Relaxed surfaces of TiSe5 (P21/m)

Miller indices refer to the conventional cell with roughly a = 9.2 Å, b = 3.6 Å, c = 12.2 Å, beta = 118.5°. A slab's termination, or an adsorbate's site, needn't be the most stable one. Unless it was free, the lattice is the bulk crystal's, which may come from another functional.

A (100) slab (20 Se and 4 Ti atoms), relaxed in r2SCAN+D4:
24
Lattice="3.5633 0 0 0 12.225 0 0 0 27.4878" pbc="T T F"
Se 2.672 10.402 7.34
Se 2.672 8.075 7.404
Se 0.891 3.264 8.785
Ti 0.891 9.279 8.9
Se 2.672 0.913 9.278
Se 2.672 5.484 9.422
Se 0.891 11.593 10.198
Se 0.891 7.028 10.335
Ti 2.672 3.167 10.708
Se 2.672 9.373 10.828
Se 0.891 1.939 12.163
Se 0.891 4.263 12.299
Se 2.672 11.979 15.189
Se 2.672 2.077 15.325
Se 0.891 6.869 16.66
Ti 0.891 0.849 16.78
Se 2.672 9.214 17.153
Se 2.672 4.649 17.289
Se 0.891 10.757 18.066
Se 0.891 3.104 18.21
Ti 2.672 6.962 18.588
Se 2.672 0.753 18.703
Se 0.891 5.839 20.148
Se 0.891 8.166 20.084

A (20-1) slab (30 Se and 6 Ti atoms), relaxed in r2SCAN+D4 with the first 14 atoms held:
36
Lattice="3.5633 0 0 0 21.9107 0 0 0 27.9699" pbc="T T F"
Se 2.672 8.172 11.794
Se 2.672 12.29 11.763
Se 0.891 10.512 12.086
Se 0.891 14.63 12.054
Se 2.672 19.768 12.547
Se 2.672 0.004 13.448
Se 2.672 16.552 13.419
Ti 2.672 13.932 13.852
Ti 0.891 20.27 14.41
Se 0.891 12.288 14.813
Se 0.891 17.651 14.843
Se 0.891 14.435 15.714
Se 2.672 1.78 16.176
Se 2.672 19.573 16.207
Se 2.672 0.955 7.306
Se 0.891 21.175 7.572
Se 0.891 3.217 7.657
Se 2.672 8.297 8.162
Se 2.672 10.481 8.972
Se 2.672 5.136 9.077
Ti 2.672 2.504 9.472
Ti 0.891 8.855 9.994
Se 0.891 0.8 10.267
Se 0.891 6.237 10.485
Se 0.891 2.903 11.344
Se 0.891 4.097 16.434
Se 0.891 0.005 16.504
Se 2.672 9.428 16.994
Se 2.672 6.082 17.772
Se 2.672 11.499 18.069
Ti 2.672 3.45 18.245
Ti 0.891 9.74 18.885
Se 0.891 7.16 19.214
Se 0.891 1.822 19.269
Se 0.891 4.001 20.087
Se 2.672 9.113 20.603

A (101) slab (20 Se and 4 Ti atoms), relaxed in r2SCAN+D4 with the first 10 atoms held:
24
Lattice="3.5633 0 0 0 18.065 0 0 0 28.036" pbc="T T F"
Se 0.891 2.292 11.74
Se 2.672 15.344 12.702
Se 2.672 0.487 13.257
Ti 2.672 3.135 13.474
Se 2.672 13.223 13.663
Se 0.891 4.842 14.374
Ti 0.891 14.93 14.562
Se 0.891 17.578 14.779
Se 0.891 2.721 15.334
Se 2.672 15.773 16.296
Se 2.672 8.914 7.862
Se 2.672 6.665 8.483
Ti 0.891 8.172 9.662
Se 2.672 4.682 11.292
Se 2.672 8.854 11.36
Se 0.891 6.458 11.617
Se 0.891 9.282 16.197
Se 2.672 11.645 16.363
Se 0.891 13.396 16.75
Se 2.672 7.192 17.117
Ti 2.672 9.656 18.122
Se 0.891 5.888 18.224
Se 0.891 11.013 19.456
Se 0.891 8.67 19.728
